Relaxed surfaces of Ni5Ta4O15 (P-3)

Miller indices refer to the conventional cell with roughly a = 5.1 Å, c = 22.9 Å. A slab's termination, or an adsorbate's site, needn't be the most stable one. Unless it was free, the lattice is the bulk crystal's, which may come from another functional.

A (0001) slab (10 Ni, 30 O and 8 Ta atoms), relaxed in r2SCAN:
48
Lattice="5.053 0 0 -2.5265 4.376 0 0 0 37.4976" pbc="T T F"
Ni 2.526 1.459 7.945
O 0.747 1.448 8.44
O -1.646 3.005 8.44
O 0.899 4.299 8.44
Ta 0 0 9.441
Ni 0 2.917 9.607
O 1.649 0.089 10.691
O 4.151 1.384 10.691
O 1.779 2.903 10.691
Ta 2.526 1.459 11.719
O 3.236 0.008 13.011
O 0.915 1.569 13.011
O 3.428 2.799 13.011
Ni 0 0 13.878
Ta 0 2.917 14.049
O -0.69 1.403 15.271
O 1.656 3.076 15.271
O -0.966 4.272 15.271
Ni 2.526 1.459 16.18
Ta 0 0 16.682
O 3.367 0.106 17.575
O 0.934 1.407 17.575
O 3.278 2.863 17.575
Ni 0 2.917 18.577
Ni 2.526 1.459 18.923
O -0.752 1.513 19.925
O 1.592 2.968 19.925
O -0.84 4.271 19.925
Ta 0 0 20.818
Ni 0 2.917 21.32
O 3.492 0.104 22.229
O 0.87 1.3 22.229
O 3.217 2.973 22.229
Ta 2.526 1.459 23.451
Ni 0 0 23.621
O -0.901 1.577 24.489
O 1.611 2.807 24.489
O -0.71 4.368 24.489
Ta 0 2.917 25.782
O 0.747 1.473 26.809
O -1.625 2.993 26.809
O 0.878 4.287 26.809
Ni 2.526 1.459 27.893
Ta 0 0 28.06
O 1.627 0.078 29.06
O 4.172 1.371 29.06
O 1.78 2.928 29.06
Ni 0 2.917 29.556

A (0001) slab with OH added as an adsorbate (1 H, 10 Ni, 31 O and 8 Ta atoms, net moment 1 μB), relaxed in r2SCAN with the first 39 atoms held:
50
Lattice="5.053 0 0 -2.5265 4.376 0 0 0 37.4976" pbc="T T F"
Ni 2.526 1.459 6.695
O 0.747 1.448 7.19
O -1.646 3.005 7.19
O 0.899 4.299 7.19
Ta 0 0 8.191
Ni 0 2.917 8.357
O 1.649 0.089 9.441
O 4.151 1.384 9.441
O 1.779 2.903 9.441
Ta 2.526 1.459 10.469
O 3.236 0.008 11.761
O 0.915 1.569 11.761
O 3.428 2.799 11.761
Ni 0 0 12.628
Ta 0 2.917 12.799
O -0.69 1.403 14.021
O 1.656 3.076 14.021
O -0.966 4.272 14.021
Ni 2.526 1.459 14.93
Ta 0 0 15.432
O 3.367 0.106 16.325
O 0.934 1.407 16.325
O 3.278 2.863 16.325
Ni 0 2.917 17.327
Ni 2.526 1.459 17.673
O -0.752 1.513 18.675
O 1.592 2.968 18.675
O -0.84 4.271 18.675
Ta 0 0 19.568
Ni 0 2.917 20.07
O 3.492 0.104 20.979
O 0.87 1.3 20.979
O 3.217 2.973 20.979
Ta 2.526 1.459 22.201
Ni 0 0 22.371
O -0.901 1.577 23.239
O 1.611 2.807 23.239
O -0.71 4.368 23.239
Ta 0 2.917 24.532
O 0.757 1.462 25.541
O -1.64 2.999 25.544
O 0.874 4.298 25.552
Ni 2.531 1.468 26.637
Ta 5.048 0.001 26.805
O -0.814 1.47 27.739
O 1.637 0.038 27.778
O 1.732 2.915 27.767
Ni 0.019 2.947 28.529
H 2.64 0.359 29.946
O 0.531 3.862 29.945

A (0001) slab with OH added as an adsorbate (1 H, 10 Ni, 31 O and 8 Ta atoms, net moment 1 μB), relaxed in r2SCAN with the first 39 atoms held:
50
Lattice="5.053 0 0 -2.5265 4.376 0 0 0 37.4976" pbc="T T F"
Ni 2.526 1.459 6.695
O 0.747 1.448 7.19
O -1.646 3.005 7.19
O 0.899 4.299 7.19
Ta 0 0 8.191
Ni 0 2.917 8.357
O 1.649 0.089 9.441
O 4.151 1.384 9.441
O 1.779 2.903 9.441
Ta 2.526 1.459 10.469
O 3.236 0.008 11.761
O 0.915 1.569 11.761
O 3.428 2.799 11.761
Ni 0 0 12.628
Ta 0 2.917 12.799
O -0.69 1.403 14.021
O 1.656 3.076 14.021
O -0.966 4.272 14.021
Ni 2.526 1.459 14.93
Ta 0 0 15.432
O 3.367 0.106 16.325
O 0.934 1.407 16.325
O 3.278 2.863 16.325
Ni 0 2.917 17.327
Ni 2.526 1.459 17.673
O -0.752 1.513 18.675
O 1.592 2.968 18.675
O -0.84 4.271 18.675
Ta 0 0 19.568
Ni 0 2.917 20.07
O 3.492 0.104 20.979
O 0.87 1.3 20.979
O 3.217 2.973 20.979
Ta 2.526 1.459 22.201
Ni 0 0 22.371
O -0.901 1.577 23.239
O 1.611 2.807 23.239
O -0.71 4.368 23.239
Ta 0 2.917 24.532
O 0.755 1.468 25.55
O -1.636 2.989 25.548
O 0.878 4.301 25.548
Ni 2.523 1.461 26.636
Ta 2.522 4.37 26.807
O 1.655 0.03 27.768
O 4.199 1.418 27.772
O 1.72 2.935 27.772
Ni -0.024 2.915 28.52
O 0.198 2.919 30.275
H -0.628 2.904 30.775

A (0001) slab (10 Ni, 30 O and 8 Ta atoms), relaxed in HSE06+D4 with the first 39 atoms held:
48
Lattice="5.053 0 0 -2.5265 4.376 0 0 0 37.4976" pbc="T T F"
Ni 2.526 1.459 6.695
O 0.747 1.448 7.19
O -1.646 3.005 7.19
O 0.899 4.299 7.19
Ta 0 0 8.191
Ni 0 2.917 8.357
O 1.649 0.089 9.441
O 4.151 1.384 9.441
O 1.779 2.903 9.441
Ta 2.526 1.459 10.469
O 3.236 0.008 11.761
O 0.915 1.569 11.761
O 3.428 2.799 11.761
Ni 0 0 12.628
Ta 0 2.917 12.799
O -0.69 1.403 14.021
O 1.656 3.076 14.021
O -0.966 4.272 14.021
Ni 2.526 1.459 14.93
Ta 0 0 15.432
O 3.367 0.106 16.325
O 0.934 1.407 16.325
O 3.278 2.863 16.325
Ni 0 2.917 17.327
Ni 2.526 1.459 17.673
O -0.752 1.513 18.675
O 1.592 2.968 18.675
O -0.84 4.271 18.675
Ta 0 0 19.568
Ni 0 2.917 20.07
O 3.492 0.104 20.979
O 0.87 1.3 20.979
O 3.217 2.973 20.979
Ta 2.526 1.459 22.201
Ni 0 0 22.371
O -0.901 1.577 23.239
O 1.611 2.807 23.239
O -0.71 4.368 23.239
Ta 0 2.917 24.532
O 0.736 1.472 25.546
O -1.62 3.002 25.546
O 0.884 4.278 25.546
Ni 2.526 1.459 26.62
Ta 0 0 26.793
O 1.616 0.078 27.788
O 4.178 1.361 27.788
O 1.786 2.938 27.788
Ni 0 2.917 28.277

A (0001) slab with OH added as an adsorbate (1 H, 10 Ni, 31 O and 8 Ta atoms, net moment 1 μB), relaxed in HSE06+D4 with the first 39 atoms held:
50
Lattice="5.053 0 0 -2.5265 4.376 0 0 0 37.4976" pbc="T T F"
Ni 2.526 1.459 6.695
O 0.747 1.448 7.19
O -1.646 3.005 7.19
O 0.899 4.299 7.19
Ta 0 0 8.191
Ni 0 2.917 8.357
O 1.649 0.089 9.441
O 4.151 1.384 9.441
O 1.779 2.903 9.441
Ta 2.526 1.459 10.469
O 3.236 0.008 11.761
O 0.915 1.569 11.761
O 3.428 2.799 11.761
Ni 0 0 12.628
Ta 0 2.917 12.799
O -0.69 1.403 14.021
O 1.656 3.076 14.021
O -0.966 4.272 14.021
Ni 2.526 1.459 14.93
Ta 0 0 15.432
O 3.367 0.106 16.325
O 0.934 1.407 16.325
O 3.278 2.863 16.325
Ni 0 2.917 17.327
Ni 2.526 1.459 17.673
O -0.752 1.513 18.675
O 1.592 2.968 18.675
O -0.84 4.271 18.675
Ta 0 0 19.568
Ni 0 2.917 20.07
O 3.492 0.104 20.979
O 0.87 1.3 20.979
O 3.217 2.973 20.979
Ta 2.526 1.459 22.201
Ni 0 0 22.371
O -0.901 1.577 23.239
O 1.611 2.807 23.239
O -0.71 4.368 23.239
Ta 0 2.917 24.532
O 0.741 1.467 25.538
O -1.631 3.002 25.536
O 0.887 4.289 25.536
Ni 2.524 1.46 26.617
Ta 2.522 4.37 26.787
O 1.645 0.014 27.749
O 4.22 1.416 27.754
O 1.714 2.951 27.754
Ni -0.018 2.917 28.494
O 0.169 2.918 30.241
H -0.657 2.889 30.735
